Relaxed structures from a DFT study of these cases:
- MoO2Cl2 adsorbed on a full inhibitor layer of acetylacetone (enol) (bound by Hacac → C5H7O2* + ½ H2; 2.7 per nm²) on bare Co(0001)
- the reaction MoO2Cl2 → MoO2Cl* + Cl* at a full inhibitor layer of acetylacetone (enol) (bound by Hacac → C5H7O2* + ½ H2; 2.7 per nm²) on bare Co(0001)
- the reaction MoO2Cl2 → MoOCl2* + O* at a full inhibitor layer of acetylacetone (enol) (bound by Hacac → C5H7O2* + ½ H2; 2.7 per nm²) on bare Co(0001)
- the reaction [C5H7O2]* + MoO2Cl2 → Cl* + [C5H7O2]MoO2Cl* at a full inhibitor layer of acetylacetone (enol) (bound by Hacac → C5H7O2* + ½ H2; 2.7 per nm²) on bare Co(0001)
- MoO2Cl2 adsorbed on a full inhibitor layer of acetylacetone (enol) (bound by Hacac → C5H7O2* + ½ H2; 2.7 per nm²), less one molecule per cell, on bare Co(0001)
- the reaction MoO2Cl2 → MoOCl2* + O* at a full inhibitor layer of acetylacetone (enol) (bound by Hacac → C5H7O2* + ½ H2; 2.7 per nm²), less one molecule per cell, on bare Co(0001)

They can include metastable forms and reference structures, such as a clean host or a free molecule. Learned potentials proposed many of the starting structures, and made any amorphous part.

A slab (C20Co112H28O8, net moment 201.1 μB), relaxed in r2SCAN+rVV10 with the first 56 atoms held:
168
Lattice="13.0347 0 0 -6.5174 11.2884 0 0 0 25" pbc="T T F"
Co 3.724 0.537 6
Co 10.242 0.537 6
Co -0.466 1.344 6
Co 6.052 1.344 6
Co 1.862 2.15 6
Co 8.38 2.15 6
Co 4.19 2.957 6
Co 10.707 2.957 6
Co 0 3.763 6
Co 6.517 3.763 6
Co 2.328 4.569 6
Co 8.845 4.569 6
Co -1.862 5.375 6
Co 4.655 5.375 6
Co 0.465 6.182 6
Co 6.983 6.182 6
Co -3.724 6.988 6
Co 2.793 6.988 6
Co -1.397 7.794 6
Co 5.121 7.794 6
Co 0.931 8.601 6
Co 7.448 8.601 6
Co -3.259 9.407 6
Co 3.259 9.407 6
Co -0.931 10.213 6
Co 5.586 10.213 6
Co -5.121 11.02 6
Co 1.397 11.02 6
Co 5.121 0.269 8.001
Co 11.638 0.269 8.001
Co 0.931 1.075 8.001
Co 7.448 1.075 8.001
Co 3.259 1.881 8.001
Co 9.776 1.881 8.001
Co -0.931 2.688 8.001
Co 5.586 2.688 8.001
Co 1.397 3.494 8.001
Co 7.914 3.494 8.001
Co 3.724 4.3 8.001
Co 10.242 4.3 8.001
Co -0.465 5.107 8.001
Co 6.052 5.107 8.001
Co 1.862 5.913 8.001
Co 8.38 5.913 8.001
Co -2.328 6.719 8.001
Co 4.19 6.719 8.001
Co 0 7.526 8.001
Co 6.517 7.526 8.001
Co -4.19 8.332 8.001
Co 2.328 8.332 8.001
Co -1.862 9.138 8.001
Co 4.655 9.138 8.001
Co 0.466 9.945 8.001
Co 6.983 9.945 8.001
Co -3.724 10.751 8.001
Co 2.793 10.751 8.001
Co 10.258 0.557 10.046
Co -0.455 1.338 10.021
Co 10.699 2.964 10.042
Co 0.015 3.776 10.03
Co 6.543 3.758 10.043
Co 4.652 5.4 10.033
Co -3.712 6.978 10.028
Co -1.363 7.778 10.039
Co -3.246 9.413 10.02
Co -0.936 10.225 10.022
Co -5.113 11.006 10.031
Co 1.397 11.041 10.02
Co 3.725 0.563 10.089
Co 6.066 1.351 10.059
Co 1.905 2.154 10.061
Co 8.404 2.16 10.139
Co 4.183 2.961 10.073
Co 2.332 4.61 10.072
Co 8.86 4.562 10.118
Co -1.849 5.353 10.066
Co 0.499 6.184 10.116
Co 7.005 6.214 10.056
Co 2.786 7.009 10.131
Co 5.123 7.806 10.102
Co 0.938 8.595 10.057
Co 7.439 8.606 10.062
Co 3.277 9.4 10.07
Co 5.606 10.203 10.12
Co 0.944 1.083 11.911
Co -0.888 2.689 11.907
Co 1.406 3.466 11.929
Co 6.046 5.129 11.886
Co -2.336 6.718 11.928
Co -4.142 8.326 11.924
Co -1.836 9.096 11.919
Co 0.447 9.962 11.91
Co 2.755 10.799 11.899
Co 5.165 0.232 11.973
Co 11.627 0.312 12.01
Co 5.562 2.683 11.953
Co 3.761 4.291 11.974
Co -0.478 5.097 12.018
Co 8.383 5.951 12.026
Co 2.262 8.399 12.034
Co -3.695 10.7 11.972
Co 7.407 1.069 12.06
Co 9.853 1.87 12.095
Co 7.788 3.511 12.147
Co 10.307 4.274 12.101
Co 4.193 6.685 12.056
Co -0.017 7.534 12.065
Co 6.576 7.547 12.062
Co 4.583 9.211 12.137
Co 7.104 9.982 12.075
Co 1.958 5.843 12.217
Co 3.244 1.866 12.259
O 3.619 0.291 13.577
O 8.543 4.747 13.61
O 5.053 7.816 13.586
O 7.848 2.127 13.685
O 0.207 6.171 13.672
O 5.172 10.532 13.668
O 4.262 2.937 13.765
C 9.137 1.878 14.015
C 10.092 2.971 14.042
C 9.77 4.382 14.042
C 6.32 7.827 14.045
C 6.471 10.383 14.003
C 1.308 5.521 14.084
O 2.162 8.548 14.067
C 7.04 9.074 14.064
C 2.572 6.214 14.224
H 0.321 1.171 14.424
H 0.28 3.668 14.443
H 11.034 2.726 14.525
H -5.01 9.01 14.516
H -1.785 9.367 14.474
H 2.27 11.131 14.608
C 4.279 0.147 14.687
H 3.312 5.569 14.691
H 6.325 5.803 14.676
H -2.687 6.347 14.66
C 2.618 7.586 14.705
C 0.512 0.19 14.87
C 4.827 2.555 14.867
H 1.998 3.648 14.89
C 1.093 4.258 14.871
H 1.584 0.08 15.023
C 9.319 0.729 14.965
C -2.62 5.315 15.02
C 6.695 6.763 15.019
H 10.369 0.474 15.092
H 6.482 3.829 15.106
H 7.776 6.692 15.123
H -1.57 5.076 15.17
C -2.148 10.058 15.248
C 4.837 1.24 15.336
H -3.142 9.708 15.544
C 5.556 3.596 15.644
H 4.963 4.509 15.711
H 0.01 0.156 15.846
H 8.891 1.014 15.935
H 0.832 4.524 15.904
H 9.891 5.246 15.983
H 6.261 6.989 16.003
C 3.187 7.846 16.07
H 3.591 8.859 16.114
H -1.483 10.017 16.109
H 5.367 1.051 16.26
H 3.954 7.116 16.326
H 5.813 3.25 16.644
H 2.382 7.758 16.809

A slab (C20Co112H28O8, net moment 200.4 μB), relaxed in r2SCAN+rVV10 with the first 56 atoms held:
168
Lattice="13.0347 0 0 -6.5174 11.2884 0 0 0 25" pbc="T T F"
Co 3.724 0.537 6
Co 10.242 0.537 6
Co -0.466 1.344 6
Co 6.052 1.344 6
Co 1.862 2.15 6
Co 8.38 2.15 6
Co 4.19 2.957 6
Co 10.707 2.957 6
Co 0 3.763 6
Co 6.517 3.763 6
Co 2.328 4.569 6
Co 8.845 4.569 6
Co -1.862 5.375 6
Co 4.655 5.375 6
Co 0.465 6.182 6
Co 6.983 6.182 6
Co -3.724 6.988 6
Co 2.793 6.988 6
Co -1.397 7.794 6
Co 5.121 7.794 6
Co 0.931 8.601 6
Co 7.448 8.601 6
Co -3.259 9.407 6
Co 3.259 9.407 6
Co -0.931 10.213 6
Co 5.586 10.213 6
Co -5.121 11.02 6
Co 1.397 11.02 6
Co 5.121 0.269 8.001
Co 11.638 0.269 8.001
Co 0.931 1.075 8.001
Co 7.448 1.075 8.001
Co 3.259 1.881 8.001
Co 9.776 1.881 8.001
Co -0.931 2.688 8.001
Co 5.586 2.688 8.001
Co 1.397 3.494 8.001
Co 7.914 3.494 8.001
Co 3.724 4.3 8.001
Co 10.242 4.3 8.001
Co -0.465 5.107 8.001
Co 6.052 5.107 8.001
Co 1.862 5.913 8.001
Co 8.38 5.913 8.001
Co -2.328 6.719 8.001
Co 4.19 6.719 8.001
Co 0 7.526 8.001
Co 6.517 7.526 8.001
Co -4.19 8.332 8.001
Co 2.328 8.332 8.001
Co -1.862 9.138 8.001
Co 4.655 9.138 8.001
Co 0.466 9.945 8.001
Co 6.983 9.945 8.001
Co -3.724 10.751 8.001
Co 2.793 10.751 8.001
Co 10.227 0.563 10.024
Co -0.456 1.361 10.002
Co 0.013 3.784 10.019
Co 4.662 5.362 10.025
Co -3.736 6.995 10.037
Co 2.801 7.003 10.029
Co -1.364 7.785 10.037
Co -3.27 9.408 10.03
Co -0.921 10.213 10.039
Co 5.583 10.212 10.033
Co -5.104 11.027 10.038
Co 1.388 11.016 10.036
Co 3.756 0.549 10.117
Co 6.058 1.349 10.076
Co 1.901 2.155 10.052
Co 8.373 2.167 10.094
Co 4.2 2.943 10.107
Co 10.692 2.965 10.065
Co 6.537 3.743 10.097
Co 2.351 4.593 10.05
Co 8.858 4.555 10.12
Co -1.852 5.367 10.051
Co 0.499 6.193 10.122
Co 6.992 6.21 10.063
Co 5.167 7.822 10.103
Co 0.956 8.586 10.114
Co 7.444 8.625 10.074
Co 3.28 9.381 10.061
Co 11.614 0.279 11.89
Co 0.886 1.123 11.912
Co -0.899 2.709 11.925
Co 1.393 3.521 11.908
Co 6.05 5.125 11.919
Co -2.387 6.736 11.902
Co 4.236 6.714 11.902
Co -1.922 9.136 11.893
Co 2.83 10.706 11.903
Co 7.505 1.016 12.008
Co 9.839 1.875 12.034
Co 3.757 4.317 12.01
Co -0.457 5.103 12.018
Co 8.357 5.907 12.01
Co -4.228 8.341 12.018
Co 0.473 9.94 12.002
Co 6.952 10.044 11.96
Co -3.745 10.751 11.995
Co 5.21 0.193 12.061
Co 5.628 2.641 12.081
Co 10.345 4.332 12.086
Co 1.968 5.894 12.082
Co -0.141 7.515 12.136
Co 2.395 8.299 12.103
Co 3.151 1.876 12.175
Co 7.874 3.522 12.193
Co 6.565 7.517 12.168
Co 4.662 9.143 12.155
O 8.512 2.056 13.632
O 4.094 3.021 13.587
O 0.522 8.736 13.583
O 3.203 0.415 13.675
O 8.409 4.857 13.718
O 0.025 6.072 13.665
C 7.444 8.229 13.948
O -5.993 10.547 13.947
C 4.478 0.092 13.977
C 5.489 1.117 14.02
C 9.787 2.185 14.039
C 1.326 5.892 13.98
C 2.197 7.057 13.994
O 5.008 8.688 14.002
C 5.244 2.534 14.082
C 10.368 3.506 14.12
C 9.705 4.759 14.072
C 5.977 7.798 14.072
C 1.745 8.428 14.055
H -2.939 6.861 14.381
H 10.204 0.122 14.493
H 6.419 0.818 14.493
H 3.148 6.908 14.491
H 8.053 7.498 14.471
H -2.452 9.341 14.514
C -5.497 9.56 14.524
H -1.671 3.532 14.555
H 1.14 3.836 14.57
H 6.041 4.368 14.788
C 10.377 1.113 14.908
C 1.611 4.759 14.923
C -2.794 5.901 14.89
H 4.889 6.126 14.903
H -0.823 9.887 14.941
C -1.865 10.191 14.878
H 1.936 10.359 14.912
H 11.456 1.251 14.999
H 2.681 4.578 15.02
C 5.943 3.343 15.117
H -1.733 5.786 15.093
C 5.768 6.735 15.12
C 2.233 9.334 15.137
H 6.639 6.089 15.201
H 6.937 2.945 15.312
H 3.312 9.27 15.255
H -3.348 5.932 15.837
H 9.931 1.16 15.91
H 1.197 5 15.911
C -5.016 9.718 15.932
H -2.224 10.454 15.879
H 5.358 3.321 16.046
H 5.604 7.233 16.084
H 1.751 9.04 16.079
H -4.632 10.726 16.081
H -4.267 8.974 16.199
H 7.153 9.576 16.589

A slab (C20Cl2Co112H28MoO10, net moment 200.7 μB), relaxed in r2SCAN+rVV10 with the first 56 atoms held:
173
Lattice="13.0347 0 0 -6.5174 11.2884 0 0 0 27.5" pbc="T T F"
Co 3.724 0.537 6
Co 10.242 0.537 6
Co -0.466 1.344 6
Co 6.052 1.344 6
Co 1.862 2.15 6
Co 8.38 2.15 6
Co 4.19 2.957 6
Co 10.707 2.957 6
Co 0 3.763 6
Co 6.517 3.763 6
Co 2.328 4.569 6
Co 8.845 4.569 6
Co -1.862 5.375 6
Co 4.655 5.375 6
Co 0.465 6.182 6
Co 6.983 6.182 6
Co -3.724 6.988 6
Co 2.793 6.988 6
Co -1.397 7.794 6
Co 5.121 7.794 6
Co 0.931 8.601 6
Co 7.448 8.601 6
Co -3.259 9.407 6
Co 3.259 9.407 6
Co -0.931 10.213 6
Co 5.586 10.213 6
Co -5.121 11.02 6
Co 1.397 11.02 6
Co 5.121 0.269 8.001
Co 11.638 0.269 8.001
Co 0.931 1.075 8.001
Co 7.448 1.075 8.001
Co 3.259 1.881 8.001
Co 9.776 1.881 8.001
Co -0.931 2.688 8.001
Co 5.586 2.688 8.001
Co 1.397 3.494 8.001
Co 7.914 3.494 8.001
Co 3.724 4.3 8.001
Co 10.242 4.3 8.001
Co -0.465 5.107 8.001
Co 6.052 5.107 8.001
Co 1.862 5.913 8.001
Co 8.38 5.913 8.001
Co -2.328 6.719 8.001
Co 4.19 6.719 8.001
Co 0 7.526 8.001
Co 6.517 7.526 8.001
Co -4.19 8.332 8.001
Co 2.328 8.332 8.001
Co -1.862 9.138 8.001
Co 4.655 9.138 8.001
Co 0.466 9.945 8.001
Co 6.983 9.945 8.001
Co -3.724 10.751 8.001
Co 2.793 10.751 8.001
Co 10.248 0.56 10.037
Co -0.459 1.353 10.034
Co 0.005 3.773 10.046
Co -1.852 5.37 10.036
Co 4.647 5.372 10.047
Co 6.99 6.206 10.049
Co -3.73 6.997 10.011
Co -1.365 7.791 10.029
Co -3.269 9.411 10.016
Co 3.269 9.386 10.04
Co -0.915 10.228 10.048
Co 1.402 11.025 10.039
Co 3.743 0.547 10.081
Co 6.058 1.35 10.066
Co 1.888 2.143 10.059
Co 8.388 2.172 10.083
Co 4.207 2.952 10.093
Co 10.705 2.96 10.078
Co 6.541 3.752 10.076
Co 2.325 4.578 10.075
Co 8.866 4.564 10.107
Co 0.494 6.2 10.106
Co 2.797 6.982 10.071
Co 5.127 7.787 10.085
Co 0.948 8.595 10.106
Co 7.422 8.613 10.079
Co 5.615 10.197 10.081
Co -5.135 11.004 10.069
Co 11.632 0.243 11.923
Co 6.043 5.113 11.909
Co -2.381 6.74 11.888
Co -4.208 8.338 11.947
Co -1.907 9.129 11.884
Co 2.823 10.731 11.907
Co 0.901 1.06 11.964
Co 7.512 1.051 11.994
Co -0.892 2.675 11.98
Co 1.378 3.481 11.967
Co 3.725 4.331 12.017
Co -0.474 5.113 11.979
Co 8.356 5.934 11.983
Co 4.192 6.702 12.019
Co 4.649 9.185 12.02
Co 0.463 9.964 12.008
Co -3.727 10.721 11.97
Co 5.206 0.236 12.06
Co 3.212 1.888 12.085
Co 9.836 1.877 12.057
Co 5.657 2.684 12.067
Co 10.354 4.343 12.068
Co 1.911 5.891 12.122
Co -0.137 7.542 12.133
Co 6.538 7.502 12.096
Co 2.367 8.329 12.058
Co 7.901 3.576 12.162
Co 7.016 9.995 12.236
O 3.588 0.439 13.486
O 8.494 2.216 13.592
O 3.974 3.077 13.576
O 0.117 6.09 13.629
O 4.983 7.98 13.604
O 0.506 8.779 13.601
O 8.354 4.994 13.717
C 7.26 8.624 13.826
Cl 0.533 2.328 13.885
C 4.811 0.266 14.02
C 5.662 1.419 14.041
C 5.206 2.778 14.035
C 2.241 7.139 13.951
C 1.769 8.51 13.983
C 9.743 2.38 14.058
C 10.322 3.696 14.141
C 9.646 4.929 14.067
C 1.366 5.998 14.1
C 6.185 7.684 14.097
H 8.225 8.243 14.179
H -3.034 7.045 14.329
C 7.067 10.043 14.254
H 6.622 1.273 14.521
H 5.721 4.751 14.508
H 3.19 7.008 14.455
H 10.107 0.352 14.639
H -1.732 3.726 14.601
H -1.858 9.489 14.627
H -3.887 10.163 14.677
C -2.85 6.097 14.845
H 2.01 10.457 14.791
O 5.858 10.329 14.922
C 10.241 1.358 15.021
C 5.805 3.768 14.96
H -1.78 6.003 15.018
C 2.342 9.439 14.997
H 3.429 9.398 14.993
C -1.494 10.448 15.003
H 2.598 4.576 15.141
C -4.814 10.52 15.097
H 1.746 0.317 15.171
H 11.3 1.532 15.211
H 6.855 3.561 15.154
C 1.631 5.072 15.247
H -0.435 10.34 15.221
H 0.859 4.312 15.32
H 7.08 6.18 15.338
C 6.246 6.881 15.353
H 5.312 6.351 15.523
H -3.368 6.133 15.811
H 5.25 3.769 15.907
H -2.023 10.689 15.932
H 9.698 1.455 15.969
H 1.995 9.163 16
H -4.887 10.08 16.102
H 1.641 5.655 16.175
H 6.401 7.57 16.19
Mo 5.705 10.629 16.794
O 4.066 10.55 17.19
Cl 0.004 1.375 17.442
O 6.513 9.416 17.66

A slab (C20Cl2Co112H28MoO10, net moment 201.2 μB), relaxed in r2SCAN+rVV10 with the first 56 atoms held:
173
Lattice="13.0347 0 0 -6.5174 11.2884 0 0 0 27.5" pbc="T T F"
Co 3.724 0.537 6
Co 10.242 0.537 6
Co -0.466 1.344 6
Co 6.052 1.344 6
Co 1.862 2.15 6
Co 8.38 2.15 6
Co 4.19 2.957 6
Co 10.707 2.957 6
Co 0 3.763 6
Co 6.517 3.763 6
Co 2.328 4.569 6
Co 8.845 4.569 6
Co -1.862 5.375 6
Co 4.655 5.375 6
Co 0.465 6.182 6
Co 6.983 6.182 6
Co -3.724 6.988 6
Co 2.793 6.988 6
Co -1.397 7.794 6
Co 5.121 7.794 6
Co 0.931 8.601 6
Co 7.448 8.601 6
Co -3.259 9.407 6
Co 3.259 9.407 6
Co -0.931 10.213 6
Co 5.586 10.213 6
Co -5.121 11.02 6
Co 1.397 11.02 6
Co 5.121 0.269 8.001
Co 11.638 0.269 8.001
Co 0.931 1.075 8.001
Co 7.448 1.075 8.001
Co 3.259 1.881 8.001
Co 9.776 1.881 8.001
Co -0.931 2.688 8.001
Co 5.586 2.688 8.001
Co 1.397 3.494 8.001
Co 7.914 3.494 8.001
Co 3.724 4.3 8.001
Co 10.242 4.3 8.001
Co -0.465 5.107 8.001
Co 6.052 5.107 8.001
Co 1.862 5.913 8.001
Co 8.38 5.913 8.001
Co -2.328 6.719 8.001
Co 4.19 6.719 8.001
Co 0 7.526 8.001
Co 6.517 7.526 8.001
Co -4.19 8.332 8.001
Co 2.328 8.332 8.001
Co -1.862 9.138 8.001
Co 4.655 9.138 8.001
Co 0.466 9.945 8.001
Co 6.983 9.945 8.001
Co -3.724 10.751 8.001
Co 2.793 10.751 8.001
Co 10.258 0.554 10.044
Co 8.413 2.141 10.029
Co 6.524 3.751 10.023
Co 8.882 4.57 10.034
Co 6.975 6.203 10.015
Co -3.713 7.014 10.018
Co -3.261 9.418 10.009
Co 1.412 11 10.027
Co 3.744 0.555 10.065
Co 6.059 1.349 10.061
Co -0.459 1.365 10.06
Co 1.897 2.158 10.065
Co 4.225 2.973 10.127
Co 10.712 2.971 10.117
Co 0.004 3.778 10.064
Co 2.339 4.587 10.101
Co -1.866 5.379 10.102
Co 4.643 5.377 10.066
Co 0.489 6.208 10.108
Co 2.797 6.979 10.082
Co -1.379 7.79 10.051
Co 5.118 7.797 10.079
Co 0.95 8.595 10.114
Co 7.431 8.622 10.058
Co 3.272 9.386 10.052
Co -0.909 10.234 10.05
Co 5.607 10.201 10.086
Co -5.139 11.029 10.056
Co 11.636 0.238 11.946
Co 7.51 1.049 11.911
Co 7.932 3.486 11.895
Co 6.079 5.072 11.9
Co 8.349 5.899 11.872
Co -4.194 8.351 11.943
Co -1.911 9.187 11.896
Co 2.824 10.744 11.928
Co -3.729 10.767 11.909
Co 0.929 1.081 11.995
Co 3.31 1.903 12.048
Co -0.884 2.691 12.024
Co 1.413 3.475 11.992
Co -0.473 5.106 11.98
Co 4.216 6.696 12.019
Co -2.406 6.776 12.003
Co 6.571 7.5 12.023
Co 4.671 9.167 12.043
Co 0.443 10 12.02
Co 5.123 0.299 12.062
Co 9.769 1.849 12.081
Co 5.728 2.688 12.115
Co 3.742 4.297 12.077
Co 1.889 5.915 12.144
Co -0.133 7.617 12.132
Co 2.385 8.335 12.068
Co 7.028 10.004 12.145
Co 10.182 4.353 12.21
O 0.084 6.213 13.554
O 5.148 7.88 13.632
O 4.115 1.126 13.727
O 10.232 2.983 13.678
O -2.668 5.718 13.71
O 0.529 8.884 13.656
C 7.428 8.615 13.797
Cl 0.49 2.398 13.926
C 5.37 1.485 14.001
C 2.217 7.193 14.001
C 6.415 7.597 13.986
C 1.815 8.597 13.966
C 5.755 2.896 14.145
O 3.794 4.22 14.103
H -4.601 8.248 14.063
C -5.774 10.05 14.123
C 1.263 6.123 14.169
H -3.64 10.38 14.225
H 3.155 7.019 14.519
H 2.41 10.58 14.51
H 6.033 5.605 14.615
H -0.591 10.767 14.618
H 6.711 2.959 14.664
H 7.204 0.689 14.814
C 4.739 3.739 14.751
C -4.545 10.636 14.787
H 1.918 0.431 14.863
C 6.129 0.516 14.88
H 7.689 6.153 14.921
C 6.64 6.455 14.919
C 2.507 9.557 14.884
O 6.094 10.353 14.873
C 10.373 3.092 14.953
C -2.442 5.571 14.964
H 3.564 9.316 14.967
H 10.867 1.055 15.174
H -1.553 7.486 15.172
H 0.478 4.544 15.364
C 1.285 5.272 15.395
H 2.233 4.758 15.509
C -2.461 4.319 15.591
H 9.259 1.464 15.736
C 10.296 1.816 15.715
C -2.208 6.824 15.743
H -4.405 10.206 15.791
H 5.815 0.689 15.918
H 6.363 6.75 15.939
H -3.16 7.348 15.888
H 2.057 9.511 15.884
C 4.783 3.956 16.236
H 1.136 5.928 16.262
H 4.296 4.889 16.516
H 5.804 3.938 16.615
H 10.653 1.913 16.737
H 4.241 3.13 16.712
H -2.304 4.296 16.661
H -1.78 6.621 16.724
Mo 6.059 10.408 16.752
O 4.442 10.292 17.233
O 6.922 9.072 17.345
Cl 0.424 1.063 17.573

A slab (C15Cl2Co112H21MoO8, net moment 200.5 μB), relaxed in r2SCAN+rVV10 with the first 56 atoms held:
159
Lattice="13.0347 0 0 -6.5174 11.2884 0 0 0 22.5" pbc="T T F"
Co 3.724 0.537 6
Co 10.242 0.537 6
Co -0.466 1.344 6
Co 6.052 1.344 6
Co 1.862 2.15 6
Co 8.38 2.15 6
Co 4.19 2.957 6
Co 10.707 2.957 6
Co 0 3.763 6
Co 6.517 3.763 6
Co 2.328 4.569 6
Co 8.845 4.569 6
Co -1.862 5.375 6
Co 4.655 5.375 6
Co 0.465 6.182 6
Co 6.983 6.182 6
Co -3.724 6.988 6
Co 2.793 6.988 6
Co -1.397 7.794 6
Co 5.121 7.794 6
Co 0.931 8.601 6
Co 7.448 8.601 6
Co -3.259 9.407 6
Co 3.259 9.407 6
Co -0.931 10.213 6
Co 5.586 10.213 6
Co -5.121 11.02 6
Co 1.397 11.02 6
Co 5.121 0.269 8.001
Co 11.638 0.269 8.001
Co 0.931 1.075 8.001
Co 7.448 1.075 8.001
Co 3.259 1.881 8.001
Co 9.776 1.881 8.001
Co -0.931 2.688 8.001
Co 5.586 2.688 8.001
Co 1.397 3.494 8.001
Co 7.914 3.494 8.001
Co 3.724 4.3 8.001
Co 10.242 4.3 8.001
Co -0.465 5.107 8.001
Co 6.052 5.107 8.001
Co 1.862 5.913 8.001
Co 8.38 5.913 8.001
Co -2.328 6.719 8.001
Co 4.19 6.719 8.001
Co 0 7.526 8.001
Co 6.517 7.526 8.001
Co -4.19 8.332 8.001
Co 2.328 8.332 8.001
Co -1.862 9.138 8.001
Co 4.655 9.138 8.001
Co 0.466 9.945 8.001
Co 6.983 9.945 8.001
Co -3.724 10.751 8.001
Co 2.793 10.751 8.001
Co -0.458 1.341 10.014
Co 1.895 2.143 10.034
Co 10.706 2.948 10.028
Co 0.002 3.78 10.009
Co 2.34 4.584 10.043
Co -1.832 5.401 10.034
Co 4.652 5.383 10.039
Co 6.991 6.21 10.037
Co -3.704 6.99 10.035
Co -3.247 9.424 10.005
Co -0.914 10.238 10.046
Co 1.395 11.015 10.022
Co 3.755 0.548 10.116
Co 10.252 0.565 10.064
Co 6.054 1.366 10.058
Co 8.425 2.169 10.098
Co 4.205 2.943 10.116
Co 6.518 3.729 10.075
Co 8.821 4.569 10.057
Co 0.506 6.199 10.125
Co 2.805 7.002 10.083
Co -1.369 7.79 10.057
Co 5.121 7.815 10.096
Co 0.94 8.591 10.099
Co 7.429 8.609 10.059
Co 3.27 9.396 10.091
Co 5.597 10.209 10.105
Co -5.11 11.004 10.056
Co 0.885 1.096 11.906
Co 7.471 1.078 11.918
Co -0.916 2.7 11.921
Co 1.365 3.498 11.896
Co 10.286 4.265 11.909
Co 6.095 5.099 11.903
Co -4.169 8.366 11.896
Co -1.881 9.148 11.897
Co 2.781 10.784 11.916
Co 11.621 0.316 11.994
Co 3.734 4.308 11.991
Co -0.466 5.083 12.011
Co 8.412 5.918 11.985
Co -2.378 6.742 12.017
Co 4.244 6.665 12.02
Co 6.603 7.506 12.05
Co 0.481 9.972 11.994
Co -3.724 10.738 12.007
Co 5.211 0.236 12.089
Co 3.124 1.853 12.132
Co 7.849 3.481 12.092
Co 1.957 5.864 12.087
Co -0.117 7.518 12.144
Co 2.357 8.306 12.086
Co 4.608 9.156 12.138
Co 7.069 9.977 12.098
Co 9.807 1.919 12.238
Co 5.605 2.662 12.17
O -3.16 5.542 13.408
O 0.759 8.708 13.549
O 3.86 3.027 13.559
O -0.024 6.087 13.64
O 5.187 7.719 13.597
O 5.258 10.437 13.591
O 3.289 0.386 13.661
C 4.581 0.162 13.984
C 5.472 1.318 14.038
C 1.239 5.82 14.02
C 6.454 7.766 14.05
O 7.866 3.697 14.109
Mo 9.603 3.764 14.123
C 2.214 6.882 14.063
C 1.922 8.294 14.08
C 7.122 9.047 14.123
C 6.506 10.327 14.078
C 4.987 2.67 14.18
H 0.209 1.133 14.468
H 6.416 1.14 14.548
H 0.885 3.761 14.509
H -2.157 9.385 14.535
Cl 9.851 1.388 14.556
H 6.647 5.698 14.585
H 3.147 6.622 14.553
H -4.932 9.022 14.59
H 2.46 10.237 14.781
C 0.458 0.173 14.932
C 1.408 4.631 14.917
C -1.689 10.299 14.915
C 6.908 6.68 14.971
H -0.625 10.112 15.045
H 1.53 0.124 15.107
H 2.458 4.384 15.057
H 7.991 6.713 15.101
C 2.563 9.194 15.08
H 5.12 4.543 15.183
H 3.621 8.963 15.195
C 5.314 3.49 15.381
H 6.337 3.355 15.716
H -0.075 0.128 15.889
H 0.948 4.859 15.885
H -2.134 10.53 15.891
Cl -2.102 4.188 16
H 6.436 6.813 15.954
H 2.067 9.061 16.05
H 4.633 3.17 16.18
